Relaxed surfaces of AgNi4O8 (I4/m)

Miller indices refer to the conventional cell with roughly a = 9.6 Å, c = 2.8 Å. A slab's termination, or an adsorbate's site, needn't be the most stable one. Unless it was free, the lattice is the bulk crystal's, which may come from another functional.

A (301) slab (5 Ag, 20 Ni and 40 O atoms, net moment 13 μB), relaxed in r2SCAN:
65
Lattice="7.891 0 0 2.3153 7.5437 0 0 0 24.9836" pbc="T T F"
O 5.516 2.217 7.195
O 8.227 6.926 7.448
O 6.785 2.709 7.466
O 2.832 2.319 7.744
O 3.147 1.059 8.248
Ni 4.306 3.356 8.162
Ni 7.036 5.68 8.208
Ag 2.332 7.146 8.346
Ni 5.112 0.729 8.352
O 5.604 4.526 8.91
O 3.094 4.406 8.953
O 8.146 4.366 9.022
Ni 1.728 3.152 9.261
Ni 6.823 3.152 9.282
O 4.222 6.631 9.253
O 8.128 1.87 9.538
O 5.261 2.146 9.581
O 6.877 7.021 9.59
Ni 4.215 5.097 10.235
Ni 2.929 0.092 10.39
Ag 8.769 6.332 10.554
O 1.69 3.017 11.124
O 6.839 3.286 11.194
O 2.73 5.509 11.309
O 1.334 0.423 11.351
Ni 8.154 1.904 11.42
Ni 5.292 2.178 11.428
O 4.232 3.648 11.443
O 6.595 0.822 11.608
O 5.19 6.028 11.556
O 3.964 0.954 11.663
Ni 2.653 3.915 12.358
Ag 7.119 5.254 12.459
Ni 3.693 6.593 12.559
O 7.958 2.01 13.254
O 5.326 2.142 13.31
O 9.048 4.48 13.361
Ni 6.63 0.786 13.489
Ni 3.768 1.06 13.497
O 2.114 6.86 13.475
O 2.696 2.541 13.567
O 3.616 4.999 13.609
O 7.398 7.222 13.723
O 4.657 7.491 13.794
Ag 5.468 4.176 14.363
Ni 1.102 2.872 14.527
Ni 2.131 5.411 14.682
O 6.661 0.818 15.337
O 7.36 3.487 15.328
O 3.793 1.095 15.38
Ni 7.415 7.356 15.635
O 2.124 3.877 15.664
Ni 4.618 7.356 15.656
O 6.091 6.142 15.895
O 8.634 5.982 16.008
O 3.252 6.101 15.964
Ni 6.81 2.235 16.565
Ag 4.014 3.362 16.571
O 0.884 1.905 16.669
Ni 7.201 4.828 16.709
Ni 9.931 7.152 16.756
O 1.199 0.645 17.173
O 5.137 0.255 17.452
O 6.01 3.582 17.469
O 6.406 0.747 17.722

A (301) slab (5 Ag, 20 Ni and 40 O atoms, net moment 9 μB), relaxed in r2SCAN with the first 25 atoms held:
65
Lattice="7.891 0 0 2.3153 7.5437 0 0 0 24.2777" pbc="T T F"
O 8.404 4.455 10.281
O 2.86 1.585 10.446
O 4.253 6.678 10.371
Ni 1.795 3.062 10.466
Ni 6.868 3.341 10.479
O 5.803 4.818 10.499
O 6.725 7.268 10.574
O 8.15 1.947 10.664
O 5.537 2.1 10.759
Ni 4.225 5.08 11.412
Ag 8.663 6.403 11.526
Ni 2.894 0.182 11.639
O 1.582 3.162 12.292
O 6.86 3.315 12.387
O 2.709 5.537 12.477
O 1.316 0.444 12.552
Ni 8.142 1.921 12.572
Ni 5.324 2.2 12.586
O 4.259 3.677 12.605
O 5.182 6.127 12.681
O 6.606 0.806 12.77
O 3.993 0.959 12.865
Ni 2.682 3.939 13.519
Ag 7.119 5.262 13.632
Ni 3.666 6.585 13.745
Ni 7.381 7.505 7.378
Ag 1.601 1.281 7.691
O 3.923 2.719 7.966
Ni 5.582 3.181 8.006
O 4.891 4.985 8.001
O 7.206 5.888 8.107
O 3.351 0.16 8.216
O 5.894 1.326 8.231
O 2.023 5.775 8.157
Ni 3.2 4.333 8.325
Ni 8.431 4.669 8.406
O 1.704 3.282 8.519
O 7.198 3.338 8.573
Ni 5.739 6.16 9.253
Ag 7.8 0.036 9.443
Ni 4.365 1.387 9.456
O 3.164 4.249 10.209
O 7.886 2.049 14.476
O 5.303 2.148 14.54
O 2.623 2.413 14.536
O 9.107 4.394 14.618
O 9.963 6.826 14.647
Ni 6.576 0.747 14.702
Ni 3.78 1.047 14.672
O 3.669 4.988 14.743
O 7.372 7.164 14.777
O 4.769 7.345 14.915
Ni 1.238 2.823 15.708
Ag 5.449 4.276 15.872
Ni 2.169 5.428 15.891
O 6.39 0.601 16.505
O 3.746 1.001 16.549
O 2.319 3.846 16.736
Ni 7.226 7.095 16.67
O 7.602 4.354 16.771
Ni 4.459 7.522 16.774
O 1.174 1.464 16.853
O 8.241 5.482 16.919
O 5.697 6.197 17.091
O 3.031 6.448 17.115

A (321) slab (6 Ag, 24 Ni and 48 O atoms, net moment 10.1 μB), relaxed in r2SCAN:
78
Lattice="6.7844 0 0 -1.4961 9.6182 0 0 0 25.6275" pbc="T T F"
O 5.351 0.379 6.929
O 2.674 4.714 7.177
O 2.028 3.606 7.287
O 3.728 7.19 7.456
Ni 5.709 1.972 7.575
Ni 2.905 8.783 7.744
O 6.138 3.783 7.778
Ag -0.849 7.454 8.069
O 0.479 1.643 8.375
Ni 2.544 6.151 8.436
O 4.214 2.541 8.488
O 1.427 7.817 8.476
Ni 0.875 3.416 8.791
O 1.138 5.212 9.111
Ni 4.942 4.108 9.177
O 2.971 9.613 9.375
Ni 3.299 1.408 9.553
O 5.53 5.865 9.643
O 2.074 2.694 9.942
Ag -1.466 9.605 9.941
O 3.176 7.021 9.955
O -0.305 3.578 10.294
Ni 1.905 8.283 10.291
O 2.25 0.151 10.486
O 3.74 4.562 10.488
Ni 0.234 5.376 10.684
O 0.614 7.167 11.006
Ni 4.347 6.216 11.093
O 3.952 1.971 11.349
Ni 2.74 3.395 11.477
O 4.984 7.955 11.556
O 1.476 4.693 11.819
Ag 6.197 2 11.879
O 2.575 8.972 11.881
O 5.821 5.619 12.128
Ni 2.849 0.668 12.238
O 1.673 2.139 12.438
O 3.4 6.488 12.65
Ni -0.309 7.412 12.595
Ni 3.802 8.259 13.033
O 0.093 9.183 12.978
O 3.316 3.914 13.19
Ni 2.14 5.385 13.389
O 5.953 0.434 13.5
Ag 5.577 4.053 13.749
O 0.918 6.699 13.747
O 3.513 1.359 13.808
O 5.293 7.716 14.072
Ni 2.249 2.658 14.151
O 1.037 4.081 14.278
Ni -0.854 9.455 14.535
O 2.879 8.504 14.621
Ni 4.755 0.677 14.943
O 1.249 1.491 15.14
O 2.739 5.902 15.142
O 5.294 2.474 15.333
Ni 1.588 7.388 15.336
O 2.915 3.358 15.686
Ag 4.959 6.066 15.687
O 0.317 8.649 15.673
O 6.243 0.188 15.984
Ni 1.69 4.645 16.075
O 0.522 6.058 16.253
O 3.851 0.841 16.516
Ni 0.048 1.945 16.45
Ni 4.114 2.636 16.836
O 0.775 3.512 17.139
O 2.066 7.854 17.152
Ni 0.949 9.52 17.191
O 4.51 4.41 17.253
Ag 4.342 8.216 17.559
O 5.635 2.27 17.849
Ni 0.588 6.888 17.883
Ni 6.065 4.081 18.053
O -0.235 8.481 18.171
O 2.961 2.447 18.34
O 2.315 1.339 18.45
O -0.362 5.674 18.698
